Relaxed point defects in CuZn2AlTe4 (I-42m)

Each is one defect in a periodic cell, named by the atoms that it adds and removes. Nearby atoms may have rearranged, and its site needn't be the most stable one. Unless it was free, the lattice is the bulk crystal's, which may come from another functional.

Mn in place of one Al atom (Al5Cu6MnTe24Zn12, charge -1, atomic moments summing to 4.5 μB), loosely relaxed in r2SCAN:
48
Lattice="3.0388 -9.1165 -6.0591 3.0388 9.1165 -6.0591 9.1165 -3.0388 6.0591" pbc="T T T"
Cu 6.065 -0.001 -12.094
Zn 6.124 -3.043 -9.096
Zn 9.112 -0.05 -9.09
Zn 6.031 3.027 -9.088
Te 4.541 -4.532 -7.55
Te 7.659 -1.594 -7.583
Te 4.484 1.578 -7.585
Al 6.073 -6.087 -6.063
Cu 9.113 -3.054 -6.066
Mn 6.073 -0.006 -6.064
Al 12.13 -0.004 -6.06
Al 6.08 6.054 -6.056
Cu 9.135 3.039 -6.037
Te 4.538 -7.619 -4.565
Te 7.605 -4.539 -4.573
Te 13.69 -4.545 -4.559
Te 10.588 -1.54 -4.589
Te 4.55 4.509 -4.578
Te 4.487 -1.592 -4.533
Te 7.665 1.573 -4.534
Zn 9.11 -6.074 -3.032
Zn 6.031 -3.047 -3.021
Zn 12.153 -2.997 -3.04
Zn 3.039 -0.045 -3.02
Zn 9.126 0.036 -3.032
Zn 6.129 3.033 -3.027
Te 10.652 -10.657 -1.478
Te 7.567 -7.58 -1.499
Te 4.572 -4.612 -1.475
Te 10.662 -4.572 -1.496
Te 1.482 -1.508 -1.454
Te 7.588 -1.503 -1.499
Te 4.582 1.503 -1.493
Te 10.666 1.507 -1.466
Te 7.593 4.587 -1.469
Cu 12.139 -6.089 0.005
Al 9.126 -3.032 -0.007
Cu 6.093 0.003 -0.022
Cu 12.151 0 -0.003
Al 9.126 3.044 0.003
Te 10.635 -7.577 1.468
Te 7.593 -4.567 1.486
Te 4.599 -1.501 1.459
Te 10.663 -1.505 1.492
Te 7.576 1.497 1.482
Zn 9.12 -6.079 3.033
Zn 6.079 -3.036 3.024
Zn 9.122 -0.006 3.032

Mn in place of one Al atom (Al5Cu6MnTe24Zn12, charge +1, atomic moments summing to 3 μB), relaxed in r2SCAN:
48
Lattice="3.0388 -9.1165 -6.0591 3.0388 9.1165 -6.0591 9.1165 -3.0388 6.0591" pbc="T T T"
Cu 6.074 -0.009 -12.109
Zn 6.08 -3.058 -9.081
Zn 9.125 -0.026 -9.077
Zn 6.075 3.037 -9.089
Te 7.639 -1.594 -7.569
Te 4.498 1.565 -7.581
Te 4.528 -4.55 -7.539
Al 6.074 -6.099 -6.055
Cu 9.115 -3.06 -6.068
Mn 6.075 -0.003 -6.058
Al 12.152 -0.021 -6.056
Al 6.072 6.088 -6.05
Te 4.533 -7.642 -4.561
Te 7.617 -4.547 -4.574
Te 13.704 -4.534 -4.561
Te 4.495 -1.593 -4.561
Te 10.593 -1.549 -4.582
Te 7.646 1.584 -4.563
Te 4.538 4.523 -4.584
Zn 9.121 -6.094 -3.031
Zn 6.074 -3.044 -3.023
Zn 12.14 -3.04 -3.02
Zn 3.039 -0.013 -3.033
Zn 9.128 0.034 -3.039
Zn 6.097 3.05 -3.023
Te 10.665 -10.67 -1.484
Te 7.571 -7.582 -1.475
Te 4.573 -4.586 -1.476
Te 10.651 -4.595 -1.482
Te 1.489 -1.493 -1.485
Te 7.579 -1.482 -1.502
Te 4.588 1.491 -1.498
Te 10.662 1.512 -1.483
Te 7.588 4.584 -1.478
Cu 6.093 -6.064 0.003
Cu 12.138 -6.098 0.017
Al 9.118 -3.028 -0.006
Cu 6.079 -0.004 -0.016
Cu 12.148 0.006 -0.015
Al 9.121 3.044 0.028
Te 10.645 -7.582 1.483
Te 7.583 -4.564 1.484
Te 4.596 -1.492 1.478
Te 10.668 -1.492 1.474
Te 7.574 1.482 1.48
Zn 9.119 -6.07 3.028
Zn 6.082 -3.032 3.028
Zn 9.116 -0.007 3.032

V in place of one Al atom (Al5Cu6Te24VZn12, charge +2, atomic moments summing to 1.8 μB), relaxed in r2SCAN:
48
Lattice="3.0388 -9.1165 -6.0591 3.0388 9.1165 -6.0591 9.1165 -3.0388 6.0591" pbc="T T T"
Zn 6.073 -3.061 -9.08
Te 7.632 -1.541 -7.552
Te 4.515 1.553 -7.552
Te 4.541 -4.551 -7.546
Cu 9.131 -3.058 -6.061
V 6.061 -0.008 -6.071
Al 6.08 -6.095 -6.036
Al 6.075 6.083 -6.041
Te 4.518 -7.636 -4.572
Te 7.631 -4.542 -4.579
Te 13.7 -4.529 -4.563
Te 4.54 -1.553 -4.555
Te 10.607 -1.535 -4.593
Te 7.609 1.536 -4.588
Te 4.527 4.534 -4.58
Zn 6.101 -9.113 -3.035
Zn 3.043 -6.063 -3.033
Zn 9.122 -6.088 -3.034
Zn 6.09 -3.075 -3.014
Zn 12.127 -3.038 -3.028
Zn 3.024 -0.002 -3.021
Zn 9.119 -0.006 -3.021
Zn 6.063 3.05 -3.017
Zn 9.119 6.077 -3.022
Te 10.669 -10.667 -1.49
Te 7.582 -7.575 -1.484
Te 4.575 -4.584 -1.48
Te 10.655 -4.585 -1.487
Te 1.491 -1.495 -1.487
Te 7.57 -1.496 -1.497
Te 4.586 1.491 -1.492
Te 10.655 1.5 -1.498
Te 7.582 4.575 -1.493
Al 9.136 -9.111 0.011
Cu 6.084 -6.077 -0.007
Cu 12.16 -6.081 -0.017
Al 9.101 -3.049 0.008
Cu 6.077 -0.007 -0.007
Cu 12.131 0.016 0.001
Al 9.118 3.032 0.02
Cu 12.147 6.061 0.003
Te 10.681 -7.551 1.491
Te 7.557 -4.596 1.49
Te 4.596 -1.49 1.48
Te 10.662 -1.507 1.469
Te 7.571 1.475 1.479
Zn 9.118 -6.072 3.035
Zn 9.125 -0.016 3.029

V in place of one Al atom (Al5Cu6Te24VZn12, atomic moments summing to 1.8 μB), loosely relaxed in r2SCAN:
48
Lattice="3.0388 -9.1165 -6.0591 3.0388 9.1165 -6.0591 9.1165 -3.0388 6.0591" pbc="T T T"
Cu 6.071 -0.006 -12.106
Zn 6.081 -3.056 -9.087
Te 7.648 -1.577 -7.565
Te 4.511 1.572 -7.57
Te 4.534 -4.543 -7.541
Al 6.075 -6.087 -6.058
Cu 9.128 -3.055 -6.058
V 6.072 -0.005 -6.083
Al 12.155 -0.004 -6.061
Cu 9.12 3.037 -6.053
Al 6.076 6.074 -6.056
Te 4.535 -7.626 -4.57
Te 7.619 -4.544 -4.575
Te 13.693 -4.54 -4.565
Te 4.524 -1.565 -4.561
Te 10.607 -1.539 -4.58
Te 7.626 1.551 -4.563
Te 4.539 4.526 -4.578
Zn 6.091 -9.126 -3.036
Zn 3.04 -6.065 -3.042
Zn 9.119 -6.085 -3.034
Zn 6.079 -3.051 -3.024
Zn 12.14 -3.035 -3.028
Zn 3.036 -0.018 -3.026
Zn 9.118 0.002 -3.024
Zn 6.076 3.036 -3.016
Te 10.657 -10.664 -1.482
Te 7.577 -7.576 -1.484
Te 4.579 -4.583 -1.479
Te 10.654 -4.582 -1.483
Te 1.49 -1.5 -1.476
Te 7.578 -1.5 -1.485
Te 4.577 1.492 -1.483
Te 10.657 1.499 -1.484
Te 7.582 4.576 -1.484
Cu 12.152 -6.081 0.002
Al 9.111 -3.045 0
Cu 6.083 0 -0.007
Cu 12.143 0.004 0.004
Al 9.12 3.038 0.007
Te 10.655 -7.569 1.479
Te 7.572 -4.584 1.491
Te 4.589 -1.496 1.476
Te 10.657 -1.507 1.486
Te 7.577 1.491 1.482
Zn 9.12 -6.077 3.03
Zn 6.078 -3.035 3.026
Zn 9.117 -0.007 3.03

V in place of one Al atom (Al5Cu6Te24VZn12, charge -2, atomic moments summing to 3 μB), loosely relaxed in r2SCAN:
48
Lattice="3.0388 -9.1165 -6.0591 3.0388 9.1165 -6.0591 9.1165 -3.0388 6.0591" pbc="T T T"
Zn 6.153 -3.053 -9.116
Zn 9.099 -0.077 -9.116
Zn 6.001 3.014 -9.099
Te 4.539 -4.528 -7.565
Te 7.602 -1.544 -7.616
Te 4.542 1.52 -7.587
Al 6.072 -6.085 -6.08
Cu 9.054 -3 -6.1
Al 12.1 0 -6.063
Cu 3.097 2.992 -6.083
Al 6.09 6.031 -6.06
Cu 15.16 -3.038 -6.014
V 6.1 -0.005 -5.956
Te 4.541 -7.606 -4.579
Te 7.593 -4.527 -4.586
Te 10.55 -1.524 -4.592
Te 4.579 4.48 -4.579
Te 13.674 -4.549 -4.544
Te 4.444 -1.622 -4.534
Te 7.708 1.631 -4.509
Zn 9.097 -6.066 -3.041
Zn 5.985 -3.047 -3.021
Zn 12.145 -2.954 -3.042
Zn 3.044 -0.092 -3
Zn 9.114 0.076 -3.014
Zn 6.17 3.037 -3.001
Zn 12.158 3.027 -3.015
Te 10.648 -10.648 -1.475
Te 7.553 -7.584 -1.52
Te 4.568 -4.645 -1.474
Te 10.658 -4.567 -1.511
Te 7.592 -1.513 -1.51
Te 4.583 1.502 -1.503
Te 1.464 -1.517 -1.421
Te 10.692 1.494 -1.432
Te 7.592 4.624 -1.434
Cu 6.131 -6.064 0.026
Cu 12.118 -6.1 -0.014
Al 9.143 -3.022 -0.007
Cu 6.103 0.001 -0.035
Al 9.135 3.052 -0.001
Te 4.617 -1.515 1.438
Te 10.61 -7.576 1.452
Te 7.615 -4.554 1.496
Te 10.691 -1.511 1.499
Te 7.578 1.499 1.476
Zn 6.081 -3.036 3.027
Zn 9.134 -0.012 3.022

V in place of one Al atom (Al5Cu6Te24VZn12, charge -4, atomic moments summing to 3 μB), loosely relaxed in r2SCAN:
48
Lattice="3.0388 -9.1165 -6.0591 3.0388 9.1165 -6.0591 9.1165 -3.0388 6.0591" pbc="T T T"
Zn 6.22 -3.049 -9.117
Zn 9.134 -0.085 -9.114
Zn 5.998 3.02 -9.096
Te 4.553 -4.505 -7.559
Te 7.634 -1.533 -7.596
Te 4.52 1.539 -7.591
Al 6.065 -6.102 -6.087
Cu 9.074 -3.006 -6.109
Al 12.074 -0.005 -6.138
Cu 3.118 3.034 -6.096
V 6.042 -0.035 -6.031
Cu 15.124 -3.027 -5.943
Cu 9.138 2.98 -5.945
Te 4.549 -7.609 -4.561
Te 7.596 -4.518 -4.615
Te 10.518 -1.496 -4.598
Te 4.624 4.466 -4.575
Te 13.662 -4.547 -4.484
Te 4.466 -1.604 -4.522
Te 7.635 1.521 -4.524
Zn 9.071 -6.052 -3.041
Zn 5.946 -3.091 -3.011
Zn 12.11 -2.908 -3.046
Zn 3.005 -0.102 -3.018
Zn 9.113 0.094 -2.998
Zn 6.206 3.014 -3.008
Te 10.736 -10.662 -1.458
Te 7.508 -7.526 -1.511
Te 4.635 -4.757 -1.456
Te 10.656 -4.565 -1.506
Te 7.582 -1.531 -1.517
Te 4.576 1.485 -1.507
Te 1.365 -1.416 -1.412
Te 10.7 1.533 -1.425
Te 7.63 4.628 -1.438
Al 3.06 -3.091 -0.109
Cu 12.122 -6.091 0.014
Al 9.126 -3.028 -0.014
Cu 6.095 -0.019 -0.031
Al 9.147 3.067 0.017
Te 10.576 -7.575 1.446
Te 10.707 -1.49 1.445
Te 7.598 -4.565 1.482
Te 4.638 -1.542 1.456
Te 7.579 1.497 1.486
Zn 9.127 -6.038 3.049
Zn 6.142 -3.007 3.042
Zn 9.175 -0.02 3.019

V in place of one Al atom (Al5Cu6Te24VZn12, charge -3, atomic moments summing to 3.4 μB), loosely relaxed in r2SCAN:
48
Lattice="3.0388 -9.1165 -6.0591 3.0388 9.1165 -6.0591 9.1165 -3.0388 6.0591" pbc="T T T"
Zn 6.178 -3.049 -9.118
Zn 9.098 -0.108 -9.119
Zn 5.971 3.018 -9.093
Te 4.547 -4.513 -7.556
Te 7.625 -1.567 -7.601
Te 4.495 1.547 -7.59
Al 6.069 -6.089 -6.071
Cu 3.041 -3.013 -6.061
Cu 9.066 -3.017 -6.098
V 6.066 -0.008 -6.07
Al 12.095 0.014 -6.059
Cu 3.086 3.013 -6.072
Al 6.093 6.013 -6.051
Cu 15.152 -3.037 -5.996
Cu 9.122 2.994 -5.999
Te 4.539 -7.604 -4.558
Te 7.596 -4.523 -4.586
Te 10.528 -1.502 -4.611
Te 4.599 4.457 -4.569
Te 13.665 -4.538 -4.512
Te 4.501 -1.571 -4.548
Te 7.643 1.532 -4.537
Zn 12.117 -2.922 -3.052
Zn 9.092 -6.06 -3.034
Zn 5.964 -3.043 -3.022
Zn 3.05 -0.109 -3.01
Zn 9.116 0.103 -3.01
Zn 6.212 3.005 -3.011
Zn 12.164 3.036 -3.015
Te 10.652 -10.641 -1.467
Te 7.542 -7.587 -1.523
Te 4.564 -4.666 -1.462
Te 10.659 -4.559 -1.508
Te 7.607 -1.523 -1.515
Te 4.577 1.506 -1.501
Te 1.462 -1.523 -1.399
Te 10.7 1.517 -1.42
Te 7.61 4.621 -1.434
Cu 6.116 0.001 -0.051
Al 9.138 -3.026 0.001
Al 9.147 3.066 0.005
Te 10.618 -7.544 1.428
Te 4.64 -1.523 1.425
Te 7.602 -4.576 1.487
Te 10.693 -1.508 1.5
Te 7.583 1.505 1.477
Zn 6.095 -3.039 3.025
Zn 9.144 -0.005 3.028

V in place of one Al atom (Al5Cu6Te24VZn12, charge -1, atomic moments summing to 2.5 μB), loosely relaxed in r2SCAN:
48
Lattice="3.0388 -9.1165 -6.0591 3.0388 9.1165 -6.0591 9.1165 -3.0388 6.0591" pbc="T T T"
Cu 6.064 -0.007 -12.093
Zn 6.114 -3.042 -9.087
Zn 9.099 -0.052 -9.076
Zn 6.036 3.015 -9.07
Te 4.532 -4.55 -7.561
Te 7.598 -1.553 -7.564
Te 4.528 1.518 -7.558
Al 6.067 -6.101 -6.074
Cu 9.076 -3.03 -6.084
Al 12.117 -0.02 -6.056
Cu 3.069 3.017 -6.076
Al 6.084 6.061 -6.054
V 6.112 0.031 -5.907
Te 4.536 -7.623 -4.565
Te 7.602 -4.552 -4.588
Te 13.686 -4.55 -4.561
Te 4.424 -1.658 -4.591
Te 10.576 -1.554 -4.584
Te 4.548 4.52 -4.577
Te 7.761 1.684 -4.509
Zn 6.029 -3.042 -3.058
Zn 3.045 -0.062 -3.051
Zn 9.106 -6.082 -3.044
Zn 12.155 -3.001 -3.031
Zn 9.142 0.04 -3.027
Zn 12.162 3.035 -3.022
Zn 6.121 3.063 -3.018
Te 10.65 -10.661 -1.475
Te 7.572 -7.584 -1.499
Te 4.579 -4.593 -1.485
Te 10.647 -4.582 -1.507
Te 1.488 -1.504 -1.46
Te 7.578 -1.496 -1.515
Te 4.583 1.493 -1.513
Te 10.681 1.503 -1.454
Te 7.584 4.603 -1.454
Cu 12.075 -6.154 -0.031
Cu 6.16 -6.01 -0.015
Al 9.132 -3.02 -0.021
Cu 6.087 0.002 -0.022
Al 9.125 3.043 0.002
Te 10.613 -7.611 1.487
Te 7.62 -4.539 1.499
Te 4.594 -1.497 1.469
Te 10.671 -1.5 1.48
Te 7.577 1.492 1.475
Zn 6.076 -3.035 3.029
Zn 9.118 -0.019 3.023

V in place of one Al atom (Al5Cu6Te24VZn12, charge +1, atomic moments summing to 1 μB), relaxed in r2SCAN:
48
Lattice="3.0388 -9.1165 -6.0591 3.0388 9.1165 -6.0591 9.1165 -3.0388 6.0591" pbc="T T T"
Zn 6.065 -3.068 -9.088
Te 7.629 -1.551 -7.552
Te 4.535 -4.556 -7.539
Te 4.511 1.542 -7.547
Al 6.071 -6.102 -6.051
Cu 9.125 -3.067 -6.051
Cu 3.044 -3.045 -6.057
V 6.054 -0.026 -6.075
Cu 9.12 3.028 -6.053
Cu 15.184 -3.057 -6.045
Al 6.069 6.074 -6.048
Te 4.519 -7.637 -4.564
Te 7.617 -4.553 -4.575
Te 13.689 -4.54 -4.561
Te 10.608 -1.537 -4.591
Te 7.597 1.514 -4.585
Te 4.528 4.526 -4.575
Te 4.537 -1.55 -4.542
Zn 6.102 -9.117 -3.042
Zn 3.041 -6.067 -3.035
Zn 9.121 -6.097 -3.037
Zn 6.087 -3.084 -3.004
Zn 12.123 -3.049 -3.03
Zn 3.013 -0.003 -3.007
Zn 9.117 -0.02 -3.021
Zn 6.057 3.04 -3.018
Zn 12.156 3.039 -3.021
Zn 9.117 6.076 -3.025
Te 10.666 -10.675 -1.48
Te 7.578 -7.582 -1.476
Te 4.57 -4.592 -1.468
Te 10.65 -4.595 -1.478
Te 1.488 -1.507 -1.471
Te 7.568 -1.506 -1.483
Te 4.581 1.485 -1.48
Te 10.648 1.492 -1.491
Te 7.577 4.566 -1.488
Al 9.135 -9.119 -0.005
Al 9.097 -3.062 -0.001
Cu 6.071 -0.015 0.001
Cu 12.125 0.005 0.013
Al 9.11 3.023 0.02
Te 10.666 -7.563 1.497
Te 7.559 -4.6 1.5
Te 4.585 -1.508 1.486
Te 10.65 -1.524 1.475
Te 7.571 1.467 1.485
Zn 9.122 -0.02 3.029
